Relaxed point defects in Ga3In8AlAs12 (I-4)

Each is one defect in a periodic cell, named by the atoms that it adds and removes. Nearby atoms may have rearranged, and its site needn't be the most stable one. Unless it was free, the lattice is the bulk crystal's, which may come from another functional.

One interstitial Ga atom (Al4As48Ga13In32, charge +3), relaxed in r2SCAN:
97
Lattice="0 11.9285 0 11.9285 5.9643 0 2.9821 -2.9821 -17.8393" pbc="T T T"
As 4.338 -1.494 -16.41
As 7.603 1.482 -16.413
As 4.347 4.466 -16.419
As 10.302 4.477 -16.416
As 7.614 7.44 -16.407
As 13.571 7.434 -16.416
As 10.3 10.438 -16.417
As 13.574 13.4 -16.411
Ga 2.993 -0.006 -14.98
In 5.973 2.976 -14.969
In 11.941 2.977 -14.998
Ga 3.002 5.953 -14.997
Ga 8.961 5.958 -14.972
In 5.978 8.938 -14.985
In 11.938 8.938 -14.998
Ga 8.953 11.923 -14.996
As 13.525 10.492 -13.555
As 10.355 13.352 -13.554
As 4.417 1.386 -13.533
As 7.526 4.568 -13.532
As 13.463 4.57 -13.535
As 4.447 7.322 -13.533
As 10.418 7.35 -13.527
As 7.505 10.558 -13.532
In 8.876 8.886 -12.094
In 3.084 9.007 -12.103
In 11.943 11.926 -12.097
In 3.003 2.96 -11.995
In 8.942 2.988 -11.999
In 5.93 -0.018 -11.933
In 6.018 5.97 -11.927
In 11.939 5.954 -11.916
As 7.357 1.593 -10.423
As 4.597 4.349 -10.418
As 10.498 4.378 -10.395
As 13.377 7.53 -10.393
As 7.428 7.556 -10.36
As 4.526 10.326 -10.36
As 10.523 10.372 -10.333
As 13.363 13.48 -10.349
In 2.969 -0.013 -8.93
Al 5.975 2.966 -8.928
In 3.184 5.943 -8.925
In 8.975 5.954 -8.931
Al 11.937 8.836 -8.922
Al 5.971 8.934 -8.94
In 8.758 11.918 -8.924
Ga 11.951 11.931 -8.943
Al 11.932 14.997 -8.927
As 4.56 1.548 -7.507
As 1.397 4.416 -7.498
As 7.389 4.39 -7.51
As 10.525 7.496 -7.464
As 1.422 10.365 -7.464
As 10.54 13.444 -7.506
As 4.617 7.533 -7.443
As 7.325 10.331 -7.442
In 6.017 5.946 -5.867
In 11.941 5.952 -5.877
In 3.004 8.945 -5.926
In 8.947 8.92 -5.93
In 5.935 11.924 -5.865
In 3.095 2.912 -5.838
In 8.864 3.042 -5.834
In 11.933 11.915 -5.705
As 1.57 1.43 -4.338
As 10.38 4.521 -4.329
As 4.409 4.555 -4.326
As 1.626 7.42 -4.311
As 7.565 7.389 -4.331
As 4.381 10.487 -4.331
As 10.312 10.453 -4.309
As 7.541 13.327 -4.33
In 5.976 2.978 -2.874
Ga 2.989 5.957 -2.866
Ga 8.958 5.957 -2.893
In 5.973 8.938 -2.895
In 11.936 8.937 -2.867
Ga 2.988 11.924 -2.896
Ga 8.945 11.917 -2.867
In 11.94 14.9 -2.86
As 7.477 4.617 -1.452
As 4.48 7.308 -1.453
As 4.472 13.266 -1.457
As 1.506 4.607 -1.447
As 10.441 7.294 -1.449
As 1.51 10.583 -1.447
As 7.46 10.57 -1.448
As 10.436 13.261 -1.447
In 2.993 2.972 -0.011
Ga 0.007 5.953 -0.008
Ga 5.969 5.96 -0.01
In 2.998 8.942 -0.014
In 8.953 8.935 -0.02
Ga 0.009 11.919 -0.007
Ga 5.969 11.92 -0.011
In 8.953 14.903 -0.015

One interstitial Al atom (Al5As48Ga12In32, charge +3), relaxed in r2SCAN:
97
Lattice="0 11.9285 0 11.9285 5.9643 0 2.9821 -2.9821 -17.8393" pbc="T T T"
As 4.33 -1.486 -16.396
As 7.596 1.489 -16.405
As 4.34 4.472 -16.409
As 10.293 4.486 -16.405
As 7.605 7.449 -16.393
As 13.567 7.434 -16.407
As 10.293 10.444 -16.408
As 13.566 13.409 -16.403
Ga 2.986 -0.001 -14.96
In 5.969 2.982 -14.958
In 11.933 2.987 -14.988
Ga 2.995 5.96 -14.989
Ga 8.955 5.968 -14.959
In 5.966 8.944 -14.967
In 11.932 8.94 -14.994
Ga 8.943 11.929 -14.988
As 4.412 1.395 -13.519
As 7.52 4.574 -13.521
As 13.454 4.572 -13.516
As 4.432 7.329 -13.516
As 10.41 7.362 -13.515
As 13.516 10.497 -13.549
As 7.498 10.565 -13.518
As 10.345 13.36 -13.546
In 8.869 8.893 -12.075
In 3.06 9.001 -12.073
In 11.929 11.927 -12.098
In 2.993 2.97 -11.984
In 8.934 2.995 -11.986
In 5.918 -0.015 -11.921
In 6.01 5.977 -11.92
In 11.928 5.962 -11.907
As 7.345 1.602 -10.41
As 4.587 4.36 -10.408
As 10.491 4.386 -10.383
As 13.367 7.54 -10.383
As 7.416 7.562 -10.349
As 4.514 10.333 -10.348
As 10.524 10.394 -10.321
As 13.334 13.463 -10.327
In 2.961 -0.001 -8.92
Al 5.966 2.98 -8.916
In 3.18 5.957 -8.917
In 8.969 5.966 -8.922
Al 5.964 8.946 -8.93
Al 11.934 8.851 -8.914
In 8.749 11.935 -8.914
Al 11.928 11.928 -8.93
Al 11.925 15.003 -8.917
As 4.549 1.563 -7.497
As 1.386 4.444 -7.499
As 7.384 4.4 -7.5
As 10.517 7.514 -7.457
As 1.413 10.375 -7.458
As 10.545 13.445 -7.499
As 4.609 7.544 -7.436
As 7.32 10.346 -7.435
In 6.009 5.955 -5.859
In 11.931 5.963 -5.872
In 8.939 8.937 -5.92
In 2.994 8.956 -5.92
In 5.925 11.937 -5.858
In 3.074 2.927 -5.834
In 8.863 3.04 -5.835
In 11.932 11.927 -5.69
As 1.561 1.438 -4.332
As 10.373 4.526 -4.327
As 4.4 4.563 -4.322
As 1.622 7.43 -4.298
As 7.559 7.399 -4.324
As 4.374 10.496 -4.325
As 10.309 10.464 -4.298
As 7.533 13.335 -4.324
In 5.967 2.984 -2.869
Ga 2.989 5.965 -2.855
Ga 8.953 5.963 -2.888
In 5.966 8.947 -2.888
In 11.93 8.944 -2.857
Ga 2.981 11.932 -2.889
Ga 8.939 11.928 -2.857
In 11.932 14.91 -2.851
As 1.501 4.615 -1.439
As 7.469 4.624 -1.448
As 4.476 7.319 -1.441
As 10.434 7.301 -1.442
As 1.504 10.591 -1.439
As 7.455 10.577 -1.44
As 4.463 13.274 -1.449
As 10.43 13.272 -1.437
In 2.984 2.978 -0.001
Ga 0.001 5.958 0
Ga 5.965 5.966 -0.004
In 8.946 8.94 -0.013
In 2.99 8.951 -0.003
Ga 0.003 11.927 0.002
Ga 5.959 11.928 -0.004
In 8.944 14.913 -0.007

One interstitial In atom (Al4As48Ga12In33, charge +3), relaxed in r2SCAN:
97
Lattice="0 11.9285 0 11.9285 5.9643 0 2.9821 -2.9821 -17.8393" pbc="T T T"
In 5.963 -0.001 -17.837
As 4.323 -1.484 -16.404
As 7.595 1.49 -16.406
As 4.341 4.47 -16.41
As 10.296 4.477 -16.412
As 7.611 7.445 -16.404
As 13.565 7.445 -16.411
As 10.294 10.445 -16.41
As 13.569 13.408 -16.403
Ga 2.983 0.007 -14.975
In 5.968 2.981 -14.959
In 11.934 2.981 -14.99
Ga 2.998 5.961 -14.993
Ga 8.957 5.957 -14.975
In 5.968 8.944 -14.995
In 11.931 8.945 -14.993
Ga 8.943 11.928 -14.994
As 13.52 10.498 -13.553
As 10.342 13.36 -13.551
As 4.412 1.392 -13.526
As 7.522 4.575 -13.528
As 13.453 4.586 -13.536
As 4.449 7.327 -13.536
As 10.41 7.347 -13.534
As 7.484 10.566 -13.539
In 8.823 8.852 -12.128
In 3.107 9.043 -12.128
In 11.929 11.927 -12.106
In 2.993 2.964 -11.992
In 8.937 2.999 -11.992
In 5.931 -0.002 -11.925
In 6 5.962 -11.922
In 11.928 5.962 -11.912
As 7.349 1.613 -10.412
As 4.581 4.351 -10.41
As 10.483 4.399 -10.389
As 7.403 7.549 -10.357
As 13.375 7.528 -10.39
As 4.53 10.344 -10.357
As 10.459 10.297 -10.387
As 13.398 13.559 -10.392
In 2.972 -0.002 -8.921
Al 5.965 2.981 -8.911
In 3.188 5.964 -8.921
In 8.961 5.968 -8.92
Al 11.934 8.817 -8.913
Al 5.965 8.946 -8.936
In 8.738 11.932 -8.915
In 11.927 11.929 -8.933
Al 11.926 15.039 -8.914
As 4.566 1.548 -7.492
As 7.366 4.416 -7.495
As 1.447 4.354 -7.438
As 10.512 7.501 -7.447
As 4.605 7.557 -7.434
As 7.325 10.334 -7.432
As 1.422 10.389 -7.45
As 10.484 13.535 -7.435
In 5.997 5.97 -5.857
In 11.931 5.962 -5.862
In 8.942 8.931 -5.911
In 2.992 8.961 -5.91
In 5.935 11.921 -5.854
In 3.12 2.883 -5.787
In 8.812 3.085 -5.786
In 11.932 11.927 -5.689
As 1.564 1.424 -4.309
As 10.369 4.541 -4.307
As 4.413 4.563 -4.305
As 1.624 7.429 -4.295
As 7.557 7.398 -4.317
As 4.373 10.497 -4.314
As 10.308 10.465 -4.296
As 7.519 13.334 -4.306
Ga 2.989 5.965 -2.852
Ga 8.951 5.973 -2.872
In 5.967 8.948 -2.883
In 11.932 8.949 -2.855
Ga 2.978 11.921 -2.868
Ga 8.942 11.929 -2.854
In 11.93 14.908 -2.852
In 5.965 2.983 -2.844
As 1.502 4.619 -1.437
As 7.473 4.624 -1.438
As 4.477 7.317 -1.441
As 10.434 7.311 -1.435
As 1.498 10.581 -1.43
As 7.458 10.578 -1.439
As 4.458 13.271 -1.436
As 10.43 13.273 -1.437
Ga -0.001 -0.001 -0.001
Ga 0.001 5.962 -0.002
Ga 5.963 5.963 -0.004
In 2.991 8.945 -0.002
In 8.945 8.945 -0.006
Ga 5.964 11.927 -0.004
In 8.948 14.912 -0.004

One interstitial In atom (Al4As48Ga12In33, charge +1), relaxed in r2SCAN:
97
Lattice="0 11.9285 0 11.9285 5.9643 0 2.9821 -2.9821 -17.8393" pbc="T T T"
As 4.329 -1.509 -16.416
As 7.586 1.486 -16.445
As 4.312 4.484 -16.394
As 10.27 4.515 -16.427
As 7.588 7.453 -16.395
As 13.558 7.451 -16.391
As 10.287 10.444 -16.397
As 13.551 13.408 -16.398
Ga 2.96 -0.05 -15
In 5.998 3.008 -15.001
In 11.935 3.04 -15.02
Ga 8.893 11.911 -15.003
Ga 2.963 5.962 -14.949
Ga 8.933 5.978 -14.95
In 5.953 8.938 -14.945
In 11.913 8.939 -14.947
As 4.544 1.262 -13.639
As 10.228 13.478 -13.645
As 7.467 4.613 -13.51
As 13.473 4.558 -13.511
As 10.379 7.346 -13.499
As 4.387 7.366 -13.506
As 7.528 10.506 -13.515
As 13.455 10.536 -13.488
In 3.138 2.769 -12.121
In 11.698 12.135 -12.058
In 2.972 8.945 -11.963
In 8.943 8.925 -11.971
In 8.872 3.051 -11.95
In 11.91 5.927 -11.917
In 5.93 5.993 -11.9
In 6.008 11.876 -11.889
In 13.498 10.532 -10.473
As 7.366 1.595 -10.364
As 10.487 4.375 -10.354
As 7.385 7.543 -10.353
As 13.366 7.478 -10.37
As 4.545 10.33 -10.359
As 10.444 10.392 -10.367
As 4.548 4.369 -10.346
As 13.35 13.522 -10.333
In 2.993 -0.04 -8.896
Al 5.959 2.967 -8.891
In 8.923 5.949 -8.911
Al 11.87 8.901 -8.875
Al 6.015 8.99 -8.92
In 8.918 11.97 -8.896
Al 11.91 14.92 -8.893
In 3.169 6.125 -8.644
As 4.548 1.549 -7.465
As 7.352 4.404 -7.461
As 1.392 10.367 -7.456
As 7.377 10.398 -7.457
As 10.519 13.497 -7.458
As 1.398 4.411 -7.415
As 10.489 7.49 -7.443
As 4.714 7.679 -7.299
In 2.988 2.963 -5.895
In 8.942 2.991 -5.918
In 2.956 9.008 -5.854
In 8.93 8.954 -5.915
In 5.956 11.939 -5.861
In 6.022 5.945 -5.794
In 11.927 5.955 -5.849
In 11.903 11.946 -5.84
As 1.57 1.433 -4.316
As 4.376 4.534 -4.321
As 10.34 4.531 -4.321
As 1.578 7.402 -4.323
As 7.571 7.414 -4.287
As 4.381 10.535 -4.296
As 10.325 10.498 -4.325
As 7.539 13.375 -4.336
In 5.961 2.983 -2.883
Ga 2.973 5.968 -2.885
Ga 8.968 5.972 -2.868
In 11.909 8.949 -2.89
In 5.953 8.956 -2.876
Ga 2.971 11.947 -2.863
Ga 8.932 11.946 -2.895
In 11.916 14.905 -2.881
As 1.477 4.623 -1.454
As 7.466 4.624 -1.452
As 7.451 10.604 -1.452
As 4.453 7.315 -1.445
As 10.433 7.317 -1.422
As 1.489 10.575 -1.445
As 4.459 13.289 -1.433
As 10.418 13.275 -1.437
In 2.951 2.988 -0.02
Ga 5.967 5.969 -0.024
In 2.973 8.95 0.001
In 8.934 8.974 -0.017
Ga 5.952 11.933 0.001
Ga 11.92 11.929 -0.001
In 8.932 14.912 -0.006
Ga 11.928 17.876 -0.005

One interstitial In atom (Al4As48Ga12In33, charge +2, atomic moments summing to 0.6 μB), relaxed in r2SCAN:
97
Lattice="0 11.9285 0 11.9285 5.9643 0 2.9821 -2.9821 -17.8393" pbc="T T T"
In 5.975 5.958 -17.837
As 4.32 -1.483 -16.406
As 7.593 1.489 -16.406
As 4.342 4.467 -16.408
As 10.296 4.476 -16.416
As 7.611 7.444 -16.404
As 13.565 7.453 -16.414
As 10.295 10.445 -16.408
As 13.569 13.411 -16.398
Ga 2.981 0.012 -14.977
In 5.969 2.98 -14.952
In 11.935 2.987 -14.982
Ga 3.001 5.962 -14.987
Ga 8.957 5.953 -14.977
In 5.966 8.945 -14.996
In 11.928 8.943 -14.984
Ga 8.94 11.927 -14.989
As 13.513 10.505 -13.55
As 4.409 1.394 -13.523
As 7.523 4.573 -13.524
As 13.463 4.592 -13.541
As 4.451 7.336 -13.542
As 10.401 7.339 -13.541
As 7.483 10.556 -13.545
As 10.347 13.355 -13.549
In 8.841 8.861 -12.108
In 3.091 9.032 -12.109
In 11.929 11.928 -12.078
In 2.986 2.967 -11.987
In 8.942 2.997 -11.986
In 5.944 0.002 -11.927
In 5.987 5.958 -11.923
In 11.929 5.963 -11.918
As 7.356 1.614 -10.405
As 4.574 4.348 -10.403
As 10.488 4.401 -10.384
As 7.389 7.538 -10.366
As 13.37 7.528 -10.385
As 10.435 10.279 -10.425
As 4.544 10.352 -10.366
As 13.421 13.58 -10.427
In 2.983 -0.003 -8.923
Al 5.964 2.98 -8.908
In 3.158 5.958 -8.92
In 8.951 5.969 -8.92
Al 11.935 8.848 -8.917
Al 5.966 8.945 -8.939
In 8.77 11.935 -8.916
In 11.93 11.928 -8.924
Al 11.925 15.012 -8.918
As 4.581 1.535 -7.484
As 7.349 4.427 -7.488
As 10.519 7.504 -7.456
As 1.416 10.388 -7.458
As 1.479 4.328 -7.402
As 4.593 7.558 -7.441
As 7.336 10.333 -7.44
As 10.454 13.565 -7.404
In 5.979 5.975 -5.856
In 11.932 5.963 -5.86
In 8.948 8.931 -5.916
In 2.985 8.962 -5.914
In 5.951 11.915 -5.852
In 3.107 2.884 -5.802
In 8.826 3.081 -5.804
In 11.931 11.93 -5.718
As 1.575 1.413 -4.302
As 4.415 4.549 -4.299
As 10.358 4.551 -4.302
As 1.618 7.426 -4.296
As 7.557 7.398 -4.32
As 4.373 10.497 -4.315
As 10.315 10.469 -4.299
As 7.518 13.344 -4.302
Ga 2.993 5.963 -2.861
Ga 8.951 5.978 -2.867
In 5.968 8.947 -2.886
In 11.935 8.946 -2.865
Ga 2.974 11.913 -2.86
Ga 8.94 11.93 -2.863
In 11.927 14.913 -2.861
In 5.965 2.98 -2.839
As 1.501 4.62 -1.441
As 7.476 4.621 -1.434
As 4.478 7.314 -1.442
As 10.433 7.318 -1.434
As 1.497 10.573 -1.422
As 7.458 10.58 -1.441
As 4.455 13.269 -1.431
As 10.429 13.275 -1.441
In 2.977 2.982 0.001
Ga 0.002 5.965 -0.006
Ga 5.965 5.961 -0.005
Ga 11.925 5.964 0
In 8.945 8.95 -0.005
Ga 5.964 11.926 -0.004
In 8.952 14.912 0.001

In in place of one As atom (Al4As47Ga12In33, charge -2), relaxed in r2SCAN:
96
Lattice="0 11.9285 0 11.9285 5.9643 0 2.9821 -2.9821 -17.8393" pbc="T T T"
In 5.987 0.016 -17.822
Ga 8.995 3.009 -17.835
In 11.89 11.894 -17.829
In 4.271 -1.478 -16.385
As 7.636 1.536 -16.416
As 4.332 4.48 -16.393
As 10.367 4.477 -16.391
As 7.644 7.391 -16.375
As 13.526 7.525 -16.361
As 10.222 10.45 -16.396
As 13.54 13.351 -16.418
In 5.989 8.924 -14.97
Ga 2.944 0.061 -14.898
In 5.964 2.972 -14.947
In 11.984 2.967 -14.94
Ga 8.997 5.934 -14.948
Ga 2.983 5.962 -14.936
In 11.879 8.991 -14.95
Ga 8.913 11.956 -14.935
As 7.521 4.567 -13.499
As 4.441 7.317 -13.473
As 10.383 7.363 -13.481
As 7.54 10.519 -13.473
As 13.465 10.538 -13.488
As 10.386 13.333 -13.499
As 4.387 1.46 -13.448
As 13.436 4.601 -13.445
In 8.939 2.976 -11.965
In 2.993 8.945 -12.003
In 5.957 0 -11.935
In 2.979 3.024 -11.922
In 5.956 5.931 -11.878
In 11.884 5.944 -11.856
In 8.968 8.962 -11.947
In 11.924 11.937 -11.899
As 7.375 1.576 -10.364
As 7.391 7.547 -10.365
As 13.339 7.548 -10.356
As 4.539 10.348 -10.375
As 13.352 13.53 -10.371
As 4.538 4.386 -10.299
As 10.455 4.376 -10.317
As 10.526 10.349 -10.336
In 2.982 0.002 -8.938
Al 5.961 2.963 -8.899
In 2.964 5.988 -8.915
In 8.914 5.971 -8.892
Al 11.936 8.94 -8.902
Al 5.965 8.952 -8.937
In 8.945 11.935 -8.931
Al 11.926 14.912 -8.922
As 4.56 1.54 -7.466
As 1.413 4.395 -7.474
As 7.348 4.395 -7.459
As 4.556 7.541 -7.492
As 10.522 7.521 -7.469
As 1.393 10.388 -7.492
As 7.369 10.369 -7.491
As 10.539 13.475 -7.487
In 2.984 8.974 -5.957
In 8.971 14.911 -5.95
In 2.988 2.974 -5.92
In 5.924 5.961 -5.891
In 11.93 5.97 -5.867
In 8.94 8.95 -5.934
In 5.976 11.918 -5.877
In 11.926 11.904 -5.886
As 1.592 7.398 -4.4
As 7.505 7.403 -4.376
As 7.577 13.356 -4.367
As 1.585 1.433 -4.329
As 4.378 4.526 -4.331
As 10.338 4.535 -4.348
As 4.383 10.498 -4.345
As 10.352 10.479 -4.337
In 5.985 2.962 -2.911
Ga 2.97 5.992 -2.914
Ga 8.907 5.985 -2.932
In 11.94 8.944 -2.854
In 5.959 8.952 -2.887
Ga 2.985 11.92 -2.883
Ga 8.95 11.918 -2.902
In 11.932 14.879 -2.937
As 7.467 4.613 -1.465
As 1.521 4.658 -1.468
As 10.397 7.277 -1.492
As 1.487 10.526 -1.499
As 4.492 13.278 -1.479
As 10.422 13.278 -1.462
As 4.474 7.311 -1.448
As 7.476 10.573 -1.446
In 2.986 8.953 0.001
In 9.004 8.957 0.001
Ga 5.937 11.9 -0.01
Ga 11.925 11.932 -0.005
Ga 11.908 17.841 -0.044

In in place of one As atom (Al4As47Ga12In33, charge -1, atomic moments summing to 0.6 μB), relaxed in r2SCAN:
96
Lattice="0 11.9285 0 11.9285 5.9643 0 2.9821 -2.9821 -17.8393" pbc="T T T"
In 6.106 0.008 -17.791
Ga 14.899 8.947 -17.832
In 4.211 -1.496 -16.387
As 7.65 1.557 -16.359
As 4.327 4.481 -16.393
As 10.356 4.474 -16.388
As 7.665 7.368 -16.411
As 13.492 7.545 -16.365
As 10.224 10.45 -16.397
As 13.517 13.337 -16.419
In 6.114 8.968 -15.021
Ga 2.937 0.135 -14.917
In 5.955 3.003 -14.92
In 11.982 2.974 -14.941
Ga 9.003 5.936 -14.936
Ga 2.983 5.972 -14.944
In 11.873 9.015 -14.927
Ga 8.953 11.965 -14.918
As 4.447 7.403 -13.552
As 7.522 4.588 -13.491
As 13.456 4.615 -13.476
As 10.38 7.374 -13.478
As 7.558 10.552 -13.46
As 13.473 10.556 -13.481
As 10.398 13.352 -13.484
As 4.387 1.476 -13.44
In 8.934 2.987 -11.954
In 2.994 8.967 -12.004
In 5.945 0.009 -11.921
In 2.97 3.034 -11.908
In 5.947 5.994 -11.919
In 11.898 5.952 -11.872
In 8.963 8.958 -11.932
In 11.929 11.948 -11.889
As 7.375 1.58 -10.363
As 13.342 7.543 -10.351
As 7.382 7.556 -10.359
As 4.538 10.351 -10.366
As 13.364 13.54 -10.375
As 4.545 4.424 -10.334
As 10.472 4.382 -10.329
As 10.524 10.357 -10.34
In 2.977 -0.005 -8.922
Al 5.958 2.986 -8.92
In 2.971 5.994 -8.916
In 8.917 5.968 -8.904
Al 11.931 8.939 -8.908
Al 5.96 8.956 -8.922
In 8.942 11.935 -8.924
Al 11.929 14.915 -8.92
As 4.559 1.555 -7.482
As 1.414 4.395 -7.487
As 7.349 4.397 -7.466
As 4.554 7.54 -7.479
As 10.517 7.52 -7.475
As 1.395 10.37 -7.471
As 7.368 10.372 -7.481
As 10.538 13.476 -7.484
In 2.98 2.97 -5.931
In 5.928 5.957 -5.89
In 11.918 5.963 -5.876
In 2.975 8.944 -5.926
In 8.939 8.942 -5.932
In 5.964 11.926 -5.885
In 11.926 11.895 -5.893
In 8.956 14.905 -5.95
As 10.331 4.526 -4.351
As 1.589 7.351 -4.363
As 7.507 7.395 -4.372
As 7.563 13.35 -4.357
As 1.579 1.425 -4.337
As 4.373 4.514 -4.332
As 4.379 10.497 -4.346
As 10.358 10.47 -4.337
In 5.976 2.965 -2.91
Ga 2.974 5.936 -2.875
Ga 8.901 5.968 -2.933
In 5.952 8.942 -2.899
In 11.927 8.917 -2.862
Ga 2.963 11.903 -2.892
Ga 8.951 11.907 -2.91
In 11.92 14.864 -2.947
As 7.459 4.603 -1.459
As 10.386 7.265 -1.487
As 1.474 10.51 -1.505
As 7.482 10.557 -1.462
As 4.492 13.242 -1.476
As 10.425 13.261 -1.468
As 1.508 4.581 -1.402
As 4.472 7.295 -1.446
Ga 11.873 17.796 -0.061
Ga 6.011 5.989 0.001
In 2.977 8.937 -0.012
In 8.991 8.948 0
Ga 5.969 11.884 -0.018
In 8.905 14.858 -0.006

As in place of one Ga atom (Al9As109Ga26In72, charge +2), relaxed in r2SCAN:
216
Lattice="17.8928 0 0 0 17.8928 0 8.9464 8.9464 17.8393" pbc="T T T"
Ga 5.968 0.002 0.001
Ga 11.926 5.966 0.002
Ga 0.002 11.928 -0.001
Ga 5.968 11.931 0
As 1.369 1.496 1.424
As 7.317 1.496 1.443
As 13.247 1.492 1.445
As 4.647 4.472 1.444
As 10.579 4.469 1.443
As 16.525 4.468 1.426
As 1.357 7.485 1.444
As 7.317 7.467 1.447
As 13.279 7.466 1.441
As 4.62 10.434 1.448
As 10.582 10.43 1.445
As 16.545 10.432 1.443
As 1.351 13.425 1.444
As 7.311 13.429 1.446
As 13.274 13.421 1.447
As 4.615 16.395 1.439
As 10.578 16.391 1.445
As 16.538 16.374 1.442
In 3.014 5.994 2.839
In 14.88 17.864 2.839
Ga 5.989 2.982 2.893
Ga 11.905 2.982 2.894
As 17.894 2.983 2.892
In 8.947 5.97 2.896
In 14.875 5.994 2.948
Ga 5.965 8.948 2.892
Ga 11.926 8.953 2.9
Ga 17.895 8.967 2.893
In 2.985 11.93 2.897
In 8.946 11.93 2.899
In 14.909 11.929 2.896
Ga 5.967 14.91 2.899
Ga 11.93 14.911 2.889
Ga 17.894 14.896 2.892
In 3.019 17.866 2.947
In 8.947 17.888 2.896
As 7.403 4.38 4.341
As 13.336 4.384 4.341
As 4.528 7.543 4.345
As 10.493 7.555 4.338
As 16.454 7.571 4.337
As 7.394 10.341 4.341
As 13.36 10.348 4.339
As 19.328 10.345 4.341
As 4.535 13.512 4.338
As 10.501 13.517 4.339
As 16.461 13.514 4.339
As 7.403 16.303 4.339
As 13.367 16.314 4.345
As 19.333 16.289 4.337
As 4.558 19.475 4.34
As 10.491 19.477 4.341
As 19.328 4.383 4.351
As 16.457 19.477 4.351
In 8.946 2.982 5.941
In 5.974 5.964 5.879
In 11.908 5.982 5.894
In 17.83 5.997 5.907
In 2.984 8.954 5.935
In 8.943 8.95 5.938
In 14.895 8.964 5.949
In 5.966 11.928 5.881
In 11.925 11.931 5.881
In 17.894 11.93 5.881
In 2.999 14.896 5.948
In 8.952 14.907 5.938
In 14.912 14.904 5.934
In 5.984 17.876 5.894
In 11.92 17.894 5.878
In 17.954 17.863 5.909
In 14.881 3.051 5.965
In 3.013 20.81 5.965
As 4.393 4.569 7.463
As 10.366 4.563 7.481
As 16.334 4.569 7.51
As 7.523 7.364 7.477
As 13.485 7.368 7.479
As 19.457 7.355 7.461
As 4.404 10.529 7.478
As 10.368 10.531 7.476
As 16.336 10.532 7.477
As 7.525 13.329 7.475
As 13.49 13.33 7.476
As 19.451 13.328 7.476
As 4.408 16.491 7.482
As 10.37 16.495 7.479
As 16.329 16.504 7.465
As 7.526 19.296 7.479
As 13.5 19.292 7.459
As 19.453 19.291 7.508
Al 8.941 5.964 8.924
Al 14.895 5.981 8.94
Al 20.868 5.96 8.923
In 5.962 8.946 8.917
In 17.886 8.944 8.915
In 11.923 8.954 8.92
Al 8.945 11.93 8.919
Al 14.912 11.933 8.921
Al 20.872 11.928 8.922
In 5.971 14.906 8.922
In 11.932 14.914 8.916
In 17.899 14.915 8.916
Al 8.95 17.897 8.924
Al 14.915 17.901 8.923
Al 20.889 17.879 8.941
In 5.96 20.871 8.917
In 11.934 20.883 8.917
In 17.894 20.876 8.953
As 10.347 7.388 10.358
As 16.313 7.392 10.366
As 22.274 7.384 10.356
As 7.544 10.502 10.357
As 13.511 10.506 10.358
As 19.471 10.498 10.356
As 10.351 13.354 10.355
As 16.318 13.357 10.356
As 22.276 13.352 10.359
As 7.549 16.47 10.36
As 13.514 16.472 10.356
As 19.476 16.464 10.368
As 10.356 19.323 10.357
As 16.311 19.315 10.37
As 22.282 19.315 10.367
As 7.54 22.428 10.359
As 13.508 22.434 10.368
As 19.477 22.435 10.372
In 11.931 11.932 11.894
In 17.894 11.929 11.901
In 23.855 11.925 11.894
In 5.972 17.889 11.906
In 11.933 17.899 11.899
In 17.899 17.89 11.907
In 11.922 23.861 11.905
In 17.889 23.86 11.909
In 23.853 23.851 11.898
In 8.943 8.945 11.951
In 20.87 8.942 11.954
In 14.908 8.954 11.961
In 8.953 14.912 11.95
In 14.919 14.916 11.953
In 20.881 14.905 11.964
In 8.947 20.876 11.962
In 14.909 20.879 11.967
In 20.88 20.871 11.966
As 7.361 7.512 13.491
As 13.322 7.518 13.499
As 19.287 7.516 13.499
As 10.537 10.375 13.488
As 16.494 10.381 13.499
As 22.457 10.379 13.49
As 7.359 13.482 13.486
As 13.329 13.481 13.489
As 19.292 13.478 13.502
As 10.533 16.346 13.491
As 16.5 16.343 13.498
As 22.468 16.339 13.502
As 7.365 19.437 13.504
As 13.322 19.446 13.499
As 19.29 19.442 13.501
As 10.531 22.314 13.504
As 16.497 22.308 13.501
As 22.466 22.305 13.499
Ga 17.886 8.945 14.942
Ga 23.838 8.93 14.921
Ga 11.924 8.95 14.939
In 8.947 11.929 14.904
In 14.911 11.937 14.936
In 20.874 11.923 14.938
Ga 11.947 14.929 14.923
Ga 17.896 14.914 14.943
Ga 23.865 14.906 14.942
In 8.954 17.888 14.943
In 14.917 17.9 14.932
In 20.878 17.892 14.938
Ga 11.928 20.879 14.944
Ga 17.892 20.874 14.946
Ga 23.861 20.873 14.945
In 20.869 23.85 14.933
In 8.94 23.863 14.943
In 14.909 23.859 14.939
As 13.407 10.29 16.395
As 19.374 10.293 16.386
As 25.336 10.293 16.355
As 10.45 13.565 16.357
As 16.412 13.564 16.388
As 22.381 13.568 16.399
As 25.343 16.24 16.409
As 13.421 16.262 16.385
As 19.382 16.257 16.391
As 10.443 19.53 16.39
As 16.408 19.528 16.391
As 22.373 19.527 16.389
As 13.416 22.222 16.389
As 19.378 22.22 16.39
As 25.347 22.22 16.391
As 10.446 25.511 16.408
As 16.404 25.492 16.392
As 22.367 25.487 16.385
In 17.894 11.929 17.831
In 23.817 11.865 17.803
In 11.969 11.991 17.802
Ga 9.015 14.933 17.815
Ga 14.93 14.928 17.825
In 11.948 17.911 17.82
In 17.896 17.896 17.835
In 23.859 17.9 17.835
Ga 20.872 20.872 17.837
In 23.839 23.839 17.821
In 11.929 23.85 17.835
In 17.891 23.853 17.835
Ga 20.857 26.823 17.824
Ga 26.771 26.819 17.813
